Relaxed point defects in BaInYTe4 (Pnma)

Each is one defect in a periodic cell, named by the atoms that it adds and removes. Nearby atoms may have rearranged, and its site needn't be the most stable one. Unless it was free, the lattice is the bulk crystal's, which may come from another functional.

Te in place of one In atom (Ba12In11Te49Y12, charge +1), relaxed in r2SCAN+rVV10:
84
Lattice="0 -13.3425 0 -13.5348 0 0 0 0 -15.9646" pbc="T T T"
Te -5.025 -12.228 -15.501
Te -5.124 -7.792 -15.528
Te -5.123 -3.335 -15.531
Te -1.241 -12.231 -14.716
Te -1.218 -7.777 -14.705
Te -1.218 -3.345 -14.712
In -7.821 -7.739 -14.453
In -7.822 -3.394 -14.463
Te -7.714 -12.236 -14.407
Y -12.699 -10.002 -14.21
Y -12.685 -5.561 -14.203
Y -12.699 -1.12 -14.213
Te -10.741 -12.232 -13.391
Te -10.657 -7.789 -13.437
Te -10.655 -3.335 -13.441
Ba -3.509 -5.561 -13.272
Ba -3.488 -9.983 -13.239
Ba -3.481 -1.138 -13.246
Te -7.134 -5.558 -12.575
Te -7.101 -1.161 -12.555
Te -7.113 -9.96 -12.545
Te -0.356 -10.01 -11.372
Te -0.36 -5.566 -11.379
Te -0.349 -1.121 -11.375
Ba -10.292 -10.013 -10.651
Ba -10.282 -5.56 -10.659
Ba -10.29 -1.106 -10.655
Te -3.884 -12.231 -10.51
Te -3.901 -7.78 -10.497
Te -3.898 -3.333 -10.503
Y -5.881 -10.024 -9.681
Y -5.911 -5.55 -9.735
Y -5.883 -1.09 -9.683
In -1.001 -12.236 -9.514
In -1.015 -7.786 -9.52
In -1.009 -3.341 -9.52
Te -7.963 -7.8 -9.277
Te -7.969 -3.311 -9.271
Te -7.97 -12.231 -9.226
Te -11.861 -12.231 -8.397
Te -11.866 -7.783 -8.404
Te -11.863 -3.336 -8.405
Te -1.669 -10.005 -7.559
Te -1.674 -5.557 -7.562
Te -1.665 -1.115 -7.559
Te -5.556 -10.009 -6.682
Te -5.569 -5.56 -6.722
Te -5.554 -1.112 -6.685
In -12.53 -5.556 -6.451
In -12.524 -10.001 -6.445
In -12.519 -1.11 -6.444
Y -7.622 -12.235 -6.207
Y -7.635 -7.786 -6.247
Y -7.634 -3.338 -6.245
Te -9.641 -10.01 -5.457
Te -9.65 -5.56 -5.473
Te -9.64 -1.112 -5.448
Ba -3.236 -12.231 -5.299
Ba -3.254 -7.778 -5.3
Ba -3.255 -3.341 -5.299
Te -13.177 -12.224 -4.589
Te -13.192 -7.777 -4.591
Te -13.187 -3.332 -4.592
Te -6.397 -12.235 -3.366
Te -6.43 -7.763 -3.416
Te -6.434 -3.366 -3.409
Ba -10.035 -12.23 -2.697
Ba -10.051 -7.779 -2.727
Ba -10.049 -3.346 -2.723
Te -2.876 -10.009 -2.517
Te -2.881 -5.558 -2.525
Te -2.872 -1.109 -2.518
Y -0.837 -12.23 -1.764
Y -0.852 -7.776 -1.758
Y -0.847 -3.344 -1.762
In -5.734 -9.956 -1.595
In -5.724 -1.167 -1.593
In -5.735 -5.565 -1.539
Te -12.32 -10 -1.26
Te -12.323 -5.56 -1.256
Te -12.318 -1.118 -1.262
Te -8.442 -5.569 -0.471
Te -8.401 -1.124 -0.451
Te -8.41 -10.002 -0.443

Ba in place of one Y atom (Ba13In12Te48Y11, charge -1), relaxed in r2SCAN+rVV10:
84
Lattice="0 -13.3425 0 -13.5348 0 0 0 0 -15.9646" pbc="T T T"
Te -5.063 -7.803 -15.575
Te -5.061 -3.319 -15.576
Te -5.09 -12.232 -15.49
Te -1.209 -12.233 -14.705
Te -1.211 -7.793 -14.682
Te -1.21 -3.332 -14.685
In -7.783 -12.229 -14.411
In -7.73 -7.782 -14.445
In -7.73 -3.338 -14.448
Y -12.679 -10.006 -14.201
Y -12.69 -5.562 -14.171
Y -12.679 -1.116 -14.201
Te -10.663 -7.777 -13.452
Te -10.659 -3.348 -13.454
Te -10.673 -12.232 -13.435
Ba -3.499 -10.013 -13.276
Ba -3.527 -5.561 -13.32
Ba -3.497 -1.113 -13.278
Te -7.112 -9.94 -12.614
Te -7.112 -5.557 -12.568
Te -7.106 -1.176 -12.62
Te -0.334 -10.015 -11.358
Te -0.365 -5.564 -11.365
Te -0.333 -1.118 -11.36
Ba -10.284 -9.987 -10.69
Ba -10.28 -5.56 -10.677
Ba -10.28 -1.136 -10.695
Te -3.872 -7.75 -10.55
Te -3.871 -3.371 -10.55
Te -3.828 -12.234 -10.505
Te -7.858 -12.231 -9.771
Y -5.861 -9.968 -9.78
Y -5.862 -1.152 -9.779
Y -5.927 -5.558 -9.735
In -0.934 -12.237 -9.504
In -1.016 -7.781 -9.499
In -1.014 -3.345 -9.499
Te -7.99 -7.785 -9.233
Te -7.992 -3.334 -9.229
Te -11.865 -7.766 -8.409
Te -11.864 -3.351 -8.409
Te -11.716 -12.233 -8.337
Te -1.609 -10.023 -7.545
Te -1.657 -5.556 -7.538
Te -1.606 -1.097 -7.543
Te -5.504 -9.902 -6.799
Te -5.501 -1.222 -6.798
Te -5.563 -5.561 -6.716
Ba -7.951 -12.232 -6.511
In -12.495 -9.959 -6.389
In -12.495 -5.552 -6.422
In -12.491 -1.145 -6.388
Y -7.629 -7.768 -6.197
Y -7.628 -3.354 -6.195
Te -9.651 -5.561 -5.398
Ba -3.331 -12.231 -5.337
Te -9.789 -9.772 -5.27
Ba -3.263 -7.78 -5.296
Ba -3.263 -3.342 -5.292
Te -9.786 -1.347 -5.266
Te -13.213 -12.225 -4.589
Te -13.257 -7.735 -4.561
Te -13.253 -3.369 -4.561
Te -6.398 -12.24 -3.394
Te -6.431 -7.797 -3.372
Te -6.431 -3.333 -3.373
Ba -10.018 -12.232 -2.702
Ba -10.05 -7.734 -2.576
Ba -10.047 -3.388 -2.573
Te -2.879 -10.017 -2.542
Te -2.877 -5.561 -2.534
Te -2.878 -1.105 -2.541
Y -0.866 -12.233 -1.774
Y -0.879 -7.803 -1.744
Y -0.877 -3.32 -1.747
In -5.767 -10.072 -1.561
In -5.708 -5.566 -1.558
In -5.765 -1.062 -1.557
Te -12.335 -10.014 -1.252
Te -12.332 -1.106 -1.252
Te -12.373 -5.561 -1.219
Te -8.44 -10.023 -0.423
Te -8.384 -5.566 -0.386
Te -8.438 -1.101 -0.42

Ba in place of one In atom (Ba13In11Te48Y12, charge -1), relaxed in r2SCAN+rVV10:
84
Lattice="0 -13.3425 0 -13.5348 0 0 0 0 -15.9646" pbc="T T T"
Te -4.778 -12.23 -15.798
Te -5.103 -7.777 -15.548
Te -5.103 -3.341 -15.543
Te -1.186 -12.234 -14.656
Te -1.238 -7.777 -14.703
Te -1.241 -3.346 -14.707
In -7.806 -7.731 -14.472
In -7.804 -3.391 -14.464
Ba -7.831 -12.234 -14.401
Y -12.71 -9.996 -14.18
Y -12.701 -5.56 -14.187
Y -12.712 -1.128 -14.179
Te -10.669 -7.782 -13.43
Te -10.666 -3.34 -13.426
Ba -3.537 -10.011 -13.274
Ba -3.531 -5.562 -13.273
Ba -3.538 -1.111 -13.271
Te -10.923 -12.235 -13.17
Te -7.141 -5.56 -12.575
Te -7.032 -9.715 -12.44
Te -7.029 -1.406 -12.434
Te -0.392 -9.977 -11.354
Te -0.353 -5.565 -11.369
Te -0.389 -1.156 -11.353
Ba -10.284 -5.562 -10.661
Ba -10.259 -9.977 -10.631
Ba -10.26 -1.145 -10.629
Te -3.908 -12.232 -10.495
Te -3.879 -7.758 -10.486
Te -3.877 -3.366 -10.485
Y -5.904 -9.967 -9.701
Y -5.939 -5.56 -9.742
Y -5.899 -1.156 -9.696
In -1.021 -12.236 -9.54
In -1.048 -7.783 -9.509
In -1.044 -3.347 -9.508
Te -7.954 -12.232 -9.257
Te -7.999 -7.755 -9.171
Te -7.997 -3.367 -9.172
Te -11.869 -12.231 -8.413
Te -11.892 -7.786 -8.414
Te -11.89 -3.334 -8.412
Te -1.664 -10.024 -7.537
Te -1.642 -5.559 -7.538
Te -1.662 -1.095 -7.538
Te -5.539 -10.011 -6.69
Te -5.521 -5.561 -6.74
Te -5.54 -1.108 -6.686
In -12.493 -5.557 -6.451
In -12.519 -10.017 -6.431
In -12.516 -1.092 -6.433
Y -7.621 -12.23 -6.237
Y -7.579 -7.783 -6.193
Y -7.58 -3.338 -6.193
Te -9.633 -10.006 -5.466
Te -9.613 -5.56 -5.502
Te -9.633 -1.113 -5.467
Ba -3.246 -12.23 -5.29
Ba -3.23 -7.771 -5.315
Ba -3.23 -3.347 -5.316
Te -13.167 -12.225 -4.556
Te -13.184 -7.769 -4.599
Te -13.182 -3.338 -4.601
Te -6.421 -12.235 -3.433
Te -6.353 -7.757 -3.412
Te -6.355 -3.368 -3.416
Ba -10.064 -7.734 -2.771
Ba -10.07 -3.384 -2.773
Ba -10.025 -12.231 -2.683
Te -2.84 -9.968 -2.607
Te -2.842 -1.148 -2.606
Te -2.851 -5.558 -2.533
Y -0.852 -7.787 -1.76
Y -0.852 -3.332 -1.762
Y -0.914 -12.229 -1.714
In -5.758 -10.011 -1.568
In -5.752 -1.116 -1.57
In -5.735 -5.56 -1.535
Te -12.335 -10.01 -1.243
Te -12.332 -5.557 -1.24
Te -12.336 -1.106 -1.242
Te -8.485 -9.81 -0.616
Te -8.48 -1.318 -0.619
Te -8.445 -5.562 -0.47

Y in place of one Ba atom (Ba11In12Te48Y13, charge +1), relaxed in r2SCAN+rVV10:
84
Lattice="0 -13.3425 0 -13.5348 0 0 0 0 -15.9646" pbc="T T T"
Te -5.063 -12.233 -15.559
Te -5.081 -7.802 -15.552
Te -5.084 -3.318 -15.555
Te -1.221 -12.236 -14.684
Te -1.218 -7.792 -14.736
Te -1.219 -3.334 -14.74
In -7.762 -12.231 -14.438
In -7.774 -7.794 -14.436
In -7.775 -3.323 -14.437
Y -12.673 -5.562 -14.257
Y -12.698 -10.008 -14.185
Y -12.697 -1.119 -14.183
Te -10.671 -12.233 -13.442
Te -10.658 -7.789 -13.443
Te -10.656 -3.34 -13.442
Ba -3.521 -10.006 -13.27
Ba -3.516 -5.562 -13.29
Ba -3.522 -1.12 -13.268
Te -7.124 -10.013 -12.568
Te -7.126 -5.559 -12.573
Te -7.128 -1.106 -12.567
Te -0.341 -5.562 -11.426
Te -0.39 -10.016 -11.325
Te -0.391 -1.115 -11.326
Ba -10.283 -10.023 -10.67
Ba -10.284 -1.1 -10.672
Ba -10.299 -5.562 -10.65
Te -3.907 -12.231 -10.518
Te -3.901 -7.785 -10.491
Te -3.905 -3.343 -10.493
Y -5.914 -10.024 -9.721
Y -5.942 -5.562 -9.732
Y -5.912 -1.1 -9.721
In -1.055 -7.73 -9.587
In -1.06 -3.391 -9.575
In -1.066 -12.235 -9.473
Te -7.982 -12.234 -9.222
Te -7.983 -7.807 -9.206
Te -7.982 -3.315 -9.204
Te -11.904 -12.232 -8.375
Te -11.944 -7.846 -8.417
Te -11.941 -3.276 -8.418
Te -1.621 -5.559 -7.565
Te -1.778 -10.165 -7.384
Te -1.774 -0.961 -7.386
Te -5.455 -10.106 -6.682
Te -5.56 -5.564 -6.724
Te -5.456 -1.021 -6.682
In -12.444 -5.556 -6.461
In -12.584 -10.017 -6.423
In -12.577 -1.092 -6.427
Y -7.627 -12.235 -6.211
Y -7.578 -7.835 -6.193
Y -7.578 -3.294 -6.191
Te -9.588 -5.564 -5.471
Te -9.642 -10.025 -5.438
Te -9.637 -1.101 -5.432
Ba -3.237 -7.76 -5.34
Ba -3.236 -3.365 -5.34
Y -3.208 -12.236 -5.248
Te -13.349 -12.228 -4.581
Te -13.163 -7.772 -4.601
Te -13.159 -3.337 -4.605
Te -6.15 -12.236 -3.502
Te -6.386 -7.792 -3.393
Te -6.387 -3.344 -3.393
Ba -10.051 -12.233 -2.69
Te -2.856 -10.086 -2.743
Ba -10.011 -7.784 -2.682
Ba -10.011 -3.339 -2.682
Te -2.854 -1.036 -2.744
Te -2.872 -5.561 -2.541
Y -0.858 -7.807 -1.797
Y -0.856 -3.317 -1.8
Y -0.861 -12.234 -1.736
In -5.724 -10.028 -1.569
In -5.727 -1.103 -1.574
In -5.725 -5.567 -1.532
Te -12.342 -5.561 -1.308
Te -12.328 -10.012 -1.244
Te -12.326 -1.11 -1.241
Te -8.411 -10.049 -0.468
Te -8.412 -1.075 -0.471
Te -8.414 -5.563 -0.427

In in place of one Ba atom (Ba11In13Te48Y12, charge +1), loosely relaxed in r2SCAN+rVV10:
84
Lattice="0 -13.3425 0 -13.5348 0 0 0 0 -15.9646" pbc="T T T"
Te -5.109 -12.234 -15.578
Te -5.068 -7.813 -15.596
Te -5.067 -3.307 -15.6
Te -1.235 -12.235 -14.676
Te -1.235 -7.786 -14.742
Te -1.234 -3.337 -14.744
In -7.781 -12.231 -14.408
In -7.754 -7.787 -14.432
In -7.749 -3.336 -14.43
Y -12.663 -5.56 -14.316
Y -12.719 -9.993 -14.166
Y -12.718 -1.132 -14.167
Te -10.701 -12.233 -13.434
Te -10.683 -7.777 -13.444
Te -10.685 -3.349 -13.442
Ba -3.55 -10.009 -13.275
Ba -3.535 -5.562 -13.315
Ba -3.552 -1.114 -13.275
Te -7.132 -10.002 -12.56
Te -7.107 -5.561 -12.587
Te -7.133 -1.117 -12.562
Te -0.364 -5.564 -11.488
Te -0.442 -10.015 -11.303
Te -0.441 -1.118 -11.303
Ba -10.304 -10.014 -10.686
Ba -10.319 -5.562 -10.695
Ba -10.305 -1.109 -10.688
Te -3.94 -12.231 -10.509
Te -3.914 -7.796 -10.474
Te -3.916 -3.333 -10.485
Y -5.962 -10.022 -9.689
Y -5.957 -5.56 -9.725
Y -5.958 -1.104 -9.693
In -1.06 -7.665 -9.647
In -1.058 -3.464 -9.645
In -1.129 -12.237 -9.449
Te -8.034 -7.775 -9.259
Te -8.033 -3.347 -9.258
Te -8.036 -12.235 -9.235
Te -11.924 -12.231 -8.428
Te -11.97 -7.809 -8.446
Te -11.962 -3.314 -8.443
Te -1.652 -5.559 -7.563
Te -1.728 -10.215 -7.272
Te -1.719 -0.917 -7.28
Te -5.535 -10.042 -6.711
Te -5.574 -5.565 -6.727
Te -5.537 -1.086 -6.717
In -12.447 -9.982 -6.468
In -12.431 -1.127 -6.475
In -12.49 -5.554 -6.42
Y -7.561 -12.235 -6.222
Y -7.605 -7.826 -6.249
Y -7.604 -3.303 -6.249
Te -9.638 -5.564 -5.486
Te -9.626 -10.019 -5.436
Te -9.621 -1.109 -5.43
Ba -3.305 -7.809 -5.318
Ba -3.307 -3.313 -5.32
In -2.13 -12.245 -5.164
Te -13.191 -7.798 -4.611
Te -13.191 -3.307 -4.613
Te -12.909 -12.223 -4.494
Te -6.462 -12.237 -3.388
Te -6.418 -7.797 -3.4
Te -6.419 -3.336 -3.402
Te -2.84 -10.175 -2.765
Te -2.84 -0.943 -2.772
Ba -10.03 -7.779 -2.697
Ba -10.03 -3.346 -2.698
Ba -9.932 -12.234 -2.559
Te -2.883 -5.56 -2.559
Y -0.886 -7.828 -1.808
Y -0.889 -3.289 -1.812
Y -0.8 -12.231 -1.702
In -5.811 -10.046 -1.585
In -5.751 -5.565 -1.559
In -5.82 -1.085 -1.586
Te -12.384 -5.556 -1.353
Te -12.314 -9.987 -1.212
Te -12.315 -1.134 -1.212
Te -8.447 -9.978 -0.384
Te -8.429 -5.562 -0.415
Te -8.45 -1.154 -0.38

In in place of one Y atom (Ba12In13Te48Y11, charge -2), relaxed in r2SCAN+rVV10:
84
Lattice="0 -13.3425 0 -13.5348 0 0 0 0 -15.9646" pbc="T T T"
Te -5.091 -7.801 -15.553
Te -5.039 -12.23 -15.46
Te -5.114 -3.323 -15.533
Te -1.205 -12.231 -14.716
Te -1.209 -7.796 -14.71
Te -1.211 -3.33 -14.712
In -7.745 -12.232 -14.428
In -7.78 -7.807 -14.436
In -7.798 -3.31 -14.435
Y -12.672 -10.02 -14.201
Y -12.694 -5.563 -14.197
Y -12.676 -1.099 -14.202
Te -10.666 -12.236 -13.419
Te -10.675 -7.784 -13.425
Te -10.675 -3.338 -13.425
Ba -3.512 -10.008 -13.263
Ba -3.52 -5.562 -13.308
Ba -3.507 -1.113 -13.262
Te -7.131 -10.003 -12.555
Te -7.129 -5.555 -12.586
Te -7.134 -1.114 -12.558
Te -0.36 -10.018 -11.376
Te -0.378 -5.57 -11.388
Te -0.353 -1.116 -11.379
Ba -10.285 -5.562 -10.682
Ba -10.263 -10.023 -10.65
Ba -10.259 -1.096 -10.649
Te -3.873 -12.233 -10.503
Te -3.897 -7.773 -10.541
Te -3.902 -3.347 -10.548
Y -5.926 -5.561 -9.751
Y -5.914 -10.009 -9.72
Y -5.916 -1.109 -9.721
In -1.003 -12.239 -9.498
In -1.036 -7.791 -9.512
In -1.043 -3.342 -9.517
Te -7.99 -7.773 -9.252
Te -7.989 -3.349 -9.259
Te -7.956 -12.229 -9.222
Te -11.845 -12.232 -8.411
Te -11.874 -7.771 -8.447
Te -11.876 -3.357 -8.446
Te -1.634 -10 -7.525
Te -1.665 -5.558 -7.539
Te -1.633 -1.122 -7.525
Te -5.524 -9.955 -6.75
Te -5.526 -1.167 -6.755
Te -5.55 -5.558 -6.734
In -12.493 -5.561 -6.457
In -12.478 -9.982 -6.422
In -12.475 -1.141 -6.431
In -7.664 -12.226 -6.217
Y -7.603 -7.793 -6.23
Y -7.608 -3.328 -6.237
Te -9.69 -9.927 -5.47
Te -9.631 -5.561 -5.454
Te -9.692 -1.191 -5.473
Ba -3.323 -12.231 -5.318
Ba -3.27 -7.784 -5.285
Ba -3.268 -3.336 -5.285
Te -13.211 -12.233 -4.609
Te -13.217 -7.744 -4.587
Te -13.207 -3.369 -4.583
Te -6.398 -12.232 -3.355
Te -6.42 -7.788 -3.389
Te -6.422 -3.332 -3.397
Ba -9.982 -12.233 -2.811
Ba -10.02 -7.785 -2.692
Ba -10.024 -3.339 -2.701
Te -2.85 -10.006 -2.538
Te -2.878 -5.555 -2.512
Te -2.849 -1.113 -2.537
Y -0.851 -12.231 -1.785
Y -0.848 -7.794 -1.768
Y -0.841 -3.323 -1.769
In -5.765 -10.042 -1.528
In -5.752 -5.558 -1.55
In -5.762 -1.083 -1.535
Te -12.311 -10.017 -1.263
Te -12.307 -1.1 -1.261
Te -12.321 -5.561 -1.249
Te -8.465 -10.024 -0.419
Te -8.431 -5.564 -0.424
Te -8.462 -1.107 -0.422
